Relaxed structures: In0.1875Ga0.8125As0.5625P0.4375/In0.5Al0.3125Ga0.1875P on GaAs(001)

Each layer is strained to the substrate's lattice, and an alloy is one quasirandom cell.

A superlattice of the two layers (Al9As13Ga25In14P35), relaxed in r2SCAN:
96
Lattice="7.9917 0 0 0 7.9917 0 0 0 33.894" pbc="T T T"
Ga 0.019 4.006 0.66
Ga 3.973 4.009 0.651
In 0.06 7.98 0.69
Ga 3.935 7.959 0.699
As 2.017 4.015 2.109
As 5.974 3.992 2.059
As 5.901 7.989 2.143
P 2.096 7.968 2.195
Ga 2.077 1.972 3.502
Ga 5.923 2.014 3.522
Ga 2.037 6.012 3.548
Ga 5.966 5.971 3.514
As 0.006 2.059 4.844
P 7.975 5.931 4.796
P 3.997 1.983 4.93
P 4.024 6.001 4.899
Ga 4.009 4.011 6.203
Ga 7.974 4.067 6.241
In 7.966 7.925 6.35
Ga 4.019 7.965 6.3
As 2.021 4.103 7.598
As 5.962 4.013 7.689
P 2.113 7.88 7.702
P 5.879 7.982 7.797
In 2.031 1.987 9.093
Ga 5.941 1.979 9.112
Ga 2.091 6.005 9.132
Ga 5.909 6.02 9.151
As 0.01 5.939 10.467
As 7.895 2.067 10.555
P 3.992 6.007 10.585
As 4.075 1.986 10.677
Ga 7.972 4.024 11.994
Ga 4.012 4.068 11.965
Ga 3.981 7.922 12.046
In 0.029 7.976 12.081
As 2.022 4.008 13.383
As 5.968 4.038 13.433
P 2.114 7.98 13.512
As 5.895 7.96 13.56
Ga 2.093 1.988 14.818
Ga 2.037 6.002 14.841
Ga 5.908 2.035 14.868
Ga 5.965 5.963 14.952
As 0.017 2.086 16.156
P 0.039 5.917 16.161
P 3.986 2.011 16.287
P 3.961 5.982 16.27
Al 3.969 4.013 17.611
Al 0.035 4.054 17.61
Al 3.976 7.974 17.609
In 0.026 7.953 17.66
P 5.994 4.088 18.882
P 2.005 3.995 18.984
P 5.874 7.901 19.012
P 2.126 0.005 19.097
Al 2.032 2.03 20.381
In 5.957 2.036 20.398
Ga 2.038 5.963 20.366
Ga 5.952 5.955 20.354
P 7.99 5.99 21.62
P 0.114 1.996 21.744
P 3.995 5.883 21.748
P 3.874 2.11 21.863
In 0.039 4.035 23.234
Al 3.963 4.032 23.24
In 0.041 7.948 23.232
In 3.961 7.956 23.238
P 5.887 4.001 24.602
P 5.999 0.005 24.719
P 2.111 4.108 24.722
P 1.999 7.885 24.838
In 2.032 2.034 26.21
In 5.954 2.039 26.207
Ga 2.033 5.96 26.206
In 5.959 5.962 26.203
P 0.107 5.873 27.581
P 7.988 2.116 27.704
P 3.887 5.994 27.696
P 3.994 1.989 27.823
In 0.037 7.952 29.043
Al 0.035 4.034 29.07
Al 3.967 4.03 29.057
Al 3.956 7.949 29.087
P 5.982 4.113 30.334
P 2.017 3.995 30.44
P 5.904 7.871 30.429
P 2.084 7.985 30.552
Al 2.028 2.028 31.824
In 5.956 2.02 31.795
Ga 2.018 5.955 31.825
Ga 5.963 5.964 31.824
P 0 5.905 33.117
P 0.095 2.09 33.173
P 3.983 5.981 33.203
P 3.893 1.991 33.283
